Relaxed structures from a DFT study of hexafluorobutadiene adsorbed on β-Si3N4(0001) with 6.0 NH2 and 6.0 NH per nm²

They can include metastable forms and reference structures, such as a clean host or a free molecule. Learned potentials proposed many of the starting structures, and made any amorphous part.

A slab (C4F6H45N69Si45), relaxed in r2SCAN+rVV10 with the first 60 atoms held:
169
Lattice="13.1581 0 0 -6.5791 11.3953 0 0 0 30" pbc="T T F"
H 10.907 0.976 5
H 6.859 1.361 5
H 1.971 1.461 5
H 4.328 4.775 5
H 0.28 5.159 5
H 8.55 5.26 5
H -2.251 8.573 5
H 6.859 8.957 5
H 1.971 9.058 5
H 4.546 1.866 5.36
H -0.657 2.727 5.36
H 9.268 3.005 5.359
H -2.033 5.664 5.36
H 5.922 6.525 5.36
H 2.689 6.803 5.359
H 4.546 9.463 5.36
H -0.657 10.323 5.36
H -3.89 10.602 5.359
N 8.772 0 6.197
Si 10.487 0.212 6.197
Si 7.731 1.379 6.197
Si 1.52 2.207 6.197
N -0.203 2.392 6.197
N 4.609 2.426 6.197
N 8.752 2.779 6.197
N 2.193 3.798 6.197
Si 3.908 4.011 6.197
Si 1.152 5.177 6.197
Si 8.099 6.006 6.197
N -1.97 6.225 6.197
N 6.376 6.191 6.197
N 2.173 6.577 6.197
N -4.386 7.597 6.197
Si -2.672 7.809 6.197
Si 7.731 8.975 6.197
Si 1.52 9.804 6.197
N -0.203 9.989 6.197
N 4.609 10.023 6.197
N -4.406 10.375 6.197
N 4.386 0 7.649
N 10.985 1.02 7.649
N 1.97 1.372 7.649
N 6.782 1.406 7.649
Si 5.059 1.591 7.649
Si -1.152 2.42 7.649
Si 9.251 3.586 7.649
N -2.193 3.799 7.649
N 4.406 4.818 7.649
N 0.203 5.205 7.649
N 8.549 5.171 7.649
Si -1.52 5.389 7.649
Si 5.427 6.218 7.649
Si 2.672 7.384 7.649
N 4.386 7.597 7.649
N -2.173 8.617 7.649
N 1.97 8.969 7.649
N 6.782 9.003 7.649
Si 5.059 9.188 7.649
Si -1.152 10.017 7.649
Si -3.908 11.183 7.649
N 8.772 0 9.132
Si 10.493 0.2 9.102
Si 7.738 1.391 9.101
Si 1.506 2.208 9.101
N -0.219 2.391 9.094
N 4.617 2.413 9.096
N 8.76 2.792 9.094
N 2.193 3.798 9.131
Si 3.914 3.999 9.102
Si 1.159 5.189 9.102
Si 8.084 6.006 9.102
N -1.961 6.212 9.095
N 6.36 6.19 9.095
N 2.18 6.591 9.095
N -4.386 7.597 9.131
Si -2.665 7.797 9.101
Si 7.738 8.987 9.102
Si 1.506 9.804 9.103
N -0.219 9.989 9.095
N 4.617 10.01 9.095
N -4.398 10.389 9.095
N 10.99 1.002 10.557
N 1.952 1.375 10.555
N 6.795 1.421 10.556
Si 5.074 1.588 10.558
Si -1.164 2.408 10.555
Si 9.248 3.603 10.554
N -2.192 3.799 10.646
N 4.412 4.799 10.556
N 0.216 5.218 10.557
N 8.531 5.174 10.556
Si -1.503 5.386 10.556
Si 5.415 6.206 10.556
Si 2.666 7.4 10.558
N 4.385 7.597 10.649
N -2.168 8.6 10.556
N 1.95 8.973 10.558
N 6.794 9.016 10.557
Si 5.075 9.183 10.557
Si -1.163 10.006 10.557
Si -3.912 11.198 10.556
N 4.386 0 10.65
N -0.159 2.422 11.937
N 4.56 2.451 11.942
N 8.758 2.725 11.936
N -2.017 6.25 11.938
N 6.422 6.22 11.937
N 2.174 6.523 11.94
N -0.159 10.018 11.941
N 4.562 10.049 11.939
N -4.404 10.319 11.936
Si 10.478 0.227 12.02
Si 7.729 1.365 12.014
Si 1.535 2.208 12.017
Si 3.897 4.027 12.022
Si 1.145 5.16 12.021
Si 8.115 6.006 12.019
Si -2.684 7.822 12.015
Si 7.723 8.958 12.02
Si 1.536 9.806 12.021
N 8.772 0 12.184
N 2.193 3.796 12.183
N 8.771 7.595 12.182
H 4.136 1.818 12.62
H 9.514 2.68 12.618
H -0.497 3.101 12.618
H -2.434 5.617 12.62
H 2.932 6.475 12.621
H 6.081 6.895 12.62
H 4.147 9.416 12.622
H -3.652 10.281 12.623
H -0.5 10.694 12.624
N 10.916 1.129 13.428
N 6.726 1.309 13.422
N 2.081 1.365 13.428
N 4.338 4.934 13.423
N 0.145 5.085 13.429
N 8.674 5.174 13.428
N -2.241 8.719 13.429
N 6.726 8.891 13.43
N 2.095 8.975 13.43
H 1.739 0.421 13.541
H 6.062 2.063 13.534
H -1.254 8.907 13.547
H 11.895 1.338 13.561
H 8.361 4.222 13.56
H 5.317 5.144 13.553
H -0.522 5.831 13.57
H 1.789 8.022 13.563
H 6.058 9.637 13.565
H 10.487 0.806 14.283
H 7.225 1.106 14.277
H 1.961 1.901 14.277
H 3.911 4.613 14.28
H 0.64 4.862 14.281
H 8.6 5.708 14.284
H -2.64 8.34 14.277
H 7.222 8.679 14.284
H 2.033 9.509 14.285
F -1.129 10.76 15.473
F 3.387 2.928 15.784
C -2.295 10.889 16.046
F 5.989 3.544 16.061
C 4.267 1.974 16.162
C 5.535 2.347 16.337
C 3.715 0.661 16.353
F -2.835 9.733 16.353
F 6.481 1.548 16.776
F 2.489 0.63 16.915

A slab (C4F6H45N69Si45), relaxed in r2SCAN+rVV10 with the first 60 atoms held:
169
Lattice="13.1581 0 0 -6.5791 11.3953 0 0 0 30" pbc="T T F"
H 10.907 0.976 5
H 6.859 1.361 5
H 1.971 1.461 5
H 4.328 4.775 5
H 0.28 5.159 5
H 8.55 5.26 5
H -2.251 8.573 5
H 6.859 8.957 5
H 1.971 9.058 5
H 4.546 1.866 5.36
H -0.657 2.727 5.36
H 9.268 3.005 5.359
H -2.033 5.664 5.36
H 5.922 6.525 5.36
H 2.689 6.803 5.359
H 4.546 9.463 5.36
H -0.657 10.323 5.36
H -3.89 10.602 5.359
N 8.772 0 6.197
Si 10.487 0.212 6.197
Si 7.731 1.379 6.197
Si 1.52 2.207 6.197
N -0.203 2.392 6.197
N 4.609 2.426 6.197
N 8.752 2.779 6.197
N 2.193 3.798 6.197
Si 3.908 4.011 6.197
Si 1.152 5.177 6.197
Si 8.099 6.006 6.197
N -1.97 6.225 6.197
N 6.376 6.191 6.197
N 2.173 6.577 6.197
N -4.386 7.597 6.197
Si -2.672 7.809 6.197
Si 7.731 8.975 6.197
Si 1.52 9.804 6.197
N -0.203 9.989 6.197
N 4.609 10.023 6.197
N -4.406 10.375 6.197
N 4.386 0 7.649
N 10.985 1.02 7.649
N 1.97 1.372 7.649
N 6.782 1.406 7.649
Si 5.059 1.591 7.649
Si -1.152 2.42 7.649
Si 9.251 3.586 7.649
N -2.193 3.799 7.649
N 4.406 4.818 7.649
N 0.203 5.205 7.649
N 8.549 5.171 7.649
Si -1.52 5.389 7.649
Si 5.427 6.218 7.649
Si 2.672 7.384 7.649
N 4.386 7.597 7.649
N -2.173 8.617 7.649
N 1.97 8.969 7.649
N 6.782 9.003 7.649
Si 5.059 9.188 7.649
Si -1.152 10.017 7.649
Si -3.908 11.183 7.649
N 8.772 0 9.131
Si 10.493 0.2 9.102
Si 7.738 1.39 9.1
Si 1.506 2.208 9.102
N -0.219 2.391 9.095
N 4.616 2.413 9.095
N 8.76 2.792 9.094
N 2.193 3.799 9.13
Si 3.914 3.999 9.103
Si 1.159 5.189 9.102
Si 8.085 6.006 9.102
N -1.961 6.212 9.095
N 6.36 6.189 9.095
N 2.181 6.591 9.095
N -4.386 7.597 9.131
Si -2.665 7.797 9.101
Si 7.738 8.987 9.102
Si 1.506 9.804 9.103
N -0.219 9.99 9.096
N 4.617 10.01 9.095
N -4.399 10.389 9.096
N 10.99 1.002 10.556
N 1.953 1.377 10.557
N 6.793 1.418 10.553
Si 5.072 1.587 10.556
Si -1.161 2.407 10.557
Si 9.249 3.602 10.555
N -2.191 3.798 10.648
N 4.411 4.8 10.557
N 0.217 5.218 10.557
N 8.532 5.174 10.556
Si -1.503 5.385 10.556
Si 5.416 6.206 10.557
Si 2.666 7.4 10.558
N 4.385 7.596 10.649
N -2.168 8.601 10.555
N 1.949 8.973 10.558
N 6.794 9.015 10.554
Si 5.075 9.183 10.556
Si -1.164 10.007 10.557
Si -3.915 11.197 10.559
N 4.384 0 10.652
N -0.156 2.418 11.939
N 4.565 2.452 11.94
N 8.757 2.724 11.936
N -2.017 6.25 11.937
N 6.422 6.216 11.939
N 2.174 6.524 11.94
N -0.16 10.018 11.941
N 4.559 10.048 11.936
N -4.411 10.32 11.94
Si 10.476 0.226 12.019
Si 7.725 1.363 12.011
Si 1.539 2.209 12.021
Si 3.899 4.025 12.021
Si 1.145 5.16 12.02
Si 8.116 6.006 12.019
Si -2.683 7.822 12.013
Si 7.719 8.956 12.02
Si 1.535 9.806 12.022
N 8.771 0.001 12.182
N 2.194 3.799 12.182
N -4.386 7.596 12.181
H 4.149 1.82 12.624
H 9.515 2.674 12.616
H -0.496 3.095 12.622
H -2.438 5.618 12.617
H 2.931 6.478 12.622
H 6.086 6.898 12.619
H 4.146 9.415 12.62
H -3.668 10.291 12.637
H -0.505 10.684 12.632
N 10.915 1.127 13.428
N 6.732 1.317 13.432
N 2.103 1.379 13.428
N 4.338 4.924 13.43
N 0.143 5.088 13.427
N 8.681 5.177 13.428
N -2.236 8.711 13.435
N 6.707 8.87 13.418
N 2.092 8.977 13.432
H 6.095 2.096 13.539
H 6.047 9.623 13.55
H 1.774 0.435 13.572
H 11.896 1.331 13.559
H 8.374 4.224 13.561
H 5.316 5.138 13.563
H -0.527 5.83 13.561
H 1.786 8.023 13.564
H -1.247 8.885 13.561
H 10.492 0.792 14.282
H 7.294 1.203 14.267
H 2.047 1.917 14.282
H 3.908 4.599 14.286
H 0.635 4.869 14.282
H 8.607 5.713 14.282
H -2.639 8.302 14.267
H 7.214 8.682 14.272
H 2.023 9.512 14.286
F -4.495 10.295 15.391
F -0.539 10.712 15.819
C 5.224 0.306 16.089
C 3.906 0.173 16.226
C -3.393 10.33 16.169
F 5.859 1.436 16.28
F 3.18 1.285 16.477
F -3.681 8.065 16.637
C -3.058 9.21 16.809
F -2.052 9.1 17.641

A slab (C4F6H45N69Si45), relaxed in r2SCAN+rVV10 with the first 60 atoms held:
169
Lattice="13.1581 0 0 -6.5791 11.3953 0 0 0 30" pbc="T T F"
H 10.907 0.976 5
H 6.859 1.361 5
H 1.971 1.461 5
H 4.328 4.775 5
H 0.28 5.159 5
H 8.55 5.26 5
H -2.251 8.573 5
H 6.859 8.957 5
H 1.971 9.058 5
H 4.546 1.866 5.36
H -0.657 2.727 5.36
H 9.268 3.005 5.359
H -2.033 5.664 5.36
H 5.922 6.525 5.36
H 2.689 6.803 5.359
H 4.546 9.463 5.36
H -0.657 10.323 5.36
H -3.89 10.602 5.359
N 8.772 0 6.197
Si 10.487 0.212 6.197
Si 7.731 1.379 6.197
Si 1.52 2.207 6.197
N -0.203 2.392 6.197
N 4.609 2.426 6.197
N 8.752 2.779 6.197
N 2.193 3.798 6.197
Si 3.908 4.011 6.197
Si 1.152 5.177 6.197
Si 8.099 6.006 6.197
N -1.97 6.225 6.197
N 6.376 6.191 6.197
N 2.173 6.577 6.197
N -4.386 7.597 6.197
Si -2.672 7.809 6.197
Si 7.731 8.975 6.197
Si 1.52 9.804 6.197
N -0.203 9.989 6.197
N 4.609 10.023 6.197
N -4.406 10.375 6.197
N 4.386 0 7.649
N 10.985 1.02 7.649
N 1.97 1.372 7.649
N 6.782 1.406 7.649
Si 5.059 1.591 7.649
Si -1.152 2.42 7.649
Si 9.251 3.586 7.649
N -2.193 3.799 7.649
N 4.406 4.818 7.649
N 0.203 5.205 7.649
N 8.549 5.171 7.649
Si -1.52 5.389 7.649
Si 5.427 6.218 7.649
Si 2.672 7.384 7.649
N 4.386 7.597 7.649
N -2.173 8.617 7.649
N 1.97 8.969 7.649
N 6.782 9.003 7.649
Si 5.059 9.188 7.649
Si -1.152 10.017 7.649
Si -3.908 11.183 7.649
N 8.772 0 9.131
Si 10.493 0.2 9.102
Si 7.738 1.39 9.102
Si 1.506 2.208 9.101
N -0.219 2.391 9.095
N 4.617 2.413 9.095
N 8.759 2.792 9.095
N 2.193 3.799 9.13
Si 3.914 3.999 9.103
Si 1.159 5.189 9.102
Si 8.085 6.007 9.102
N -1.962 6.211 9.095
N 6.36 6.191 9.095
N 2.181 6.591 9.095
N -4.386 7.597 9.131
Si -2.665 7.797 9.101
Si 7.738 8.987 9.102
Si 1.506 9.805 9.102
N -0.219 9.989 9.095
N 4.618 10.01 9.095
N -4.398 10.389 9.095
N 10.99 1.002 10.557
N 1.953 1.376 10.554
N 6.794 1.42 10.556
Si 5.074 1.587 10.557
Si -1.164 2.408 10.556
Si 9.246 3.602 10.556
N -2.193 3.798 10.647
N 4.411 4.801 10.556
N 0.216 5.218 10.557
N 8.531 5.176 10.556
Si -1.504 5.385 10.556
Si 5.416 6.207 10.556
Si 2.667 7.4 10.558
N 4.386 7.598 10.649
N -2.167 8.599 10.556
N 1.952 8.974 10.558
N 6.795 9.018 10.558
Si 5.075 9.185 10.557
Si -1.163 10.005 10.556
Si -3.912 11.198 10.556
N 4.386 0 10.65
N -0.158 2.422 11.937
N 4.56 2.453 11.937
N 8.753 2.726 11.937
N -2.017 6.248 11.938
N 6.423 6.221 11.936
N 2.175 6.524 11.94
N -0.157 10.018 11.939
N 4.561 10.05 11.939
N -4.405 10.323 11.94
Si 10.475 0.228 12.02
Si 7.722 1.365 12.018
Si 1.536 2.212 12.013
Si 3.898 4.027 12.021
Si 1.145 5.162 12.021
Si 8.117 6.008 12.02
Si -2.68 7.821 12.017
Si 7.724 8.96 12.021
Si 1.537 9.806 12.021
N 8.77 0.001 12.185
N 2.193 3.799 12.18
N -4.385 7.598 12.184
H 4.157 1.823 12.629
H 9.509 2.682 12.62
H -0.494 3.104 12.616
H -2.433 5.616 12.621
H 2.932 6.476 12.622
H 6.081 6.895 12.621
H 4.144 9.417 12.621
H -3.649 10.279 12.623
H -0.498 10.693 12.623
N 10.915 1.131 13.427
N 6.718 1.308 13.428
N 2.082 1.376 13.431
N 4.342 4.929 13.425
N 0.148 5.087 13.431
N 8.677 5.176 13.428
N -2.231 8.722 13.423
N 6.725 8.893 13.429
N 2.096 8.976 13.43
H 5.322 5.137 13.549
H 1.739 0.432 13.55
H 11.894 1.343 13.558
H 6.082 2.083 13.556
H 8.362 4.226 13.561
H -0.52 5.831 13.57
H 1.791 8.022 13.562
H -1.247 8.908 13.551
H 6.054 9.635 13.563
H 10.483 0.813 14.283
H 7.226 1.117 14.281
H 1.937 1.925 14.268
H 3.925 4.593 14.282
H 0.652 4.876 14.282
H 8.608 5.711 14.282
H -2.658 8.39 14.277
H 7.217 8.675 14.285
H 2.029 9.51 14.285
F -3.265 10.731 15.601
F -1.091 10.726 15.59
C 4.405 0.035 15.785
F 3.088 3.278 15.968
C 4.406 1.306 16.189
F 5.594 1.937 16.316
C 3.235 2.057 16.539
C 2.267 1.652 17.36
F 1.161 2.321 17.568
F 2.29 0.522 18.024
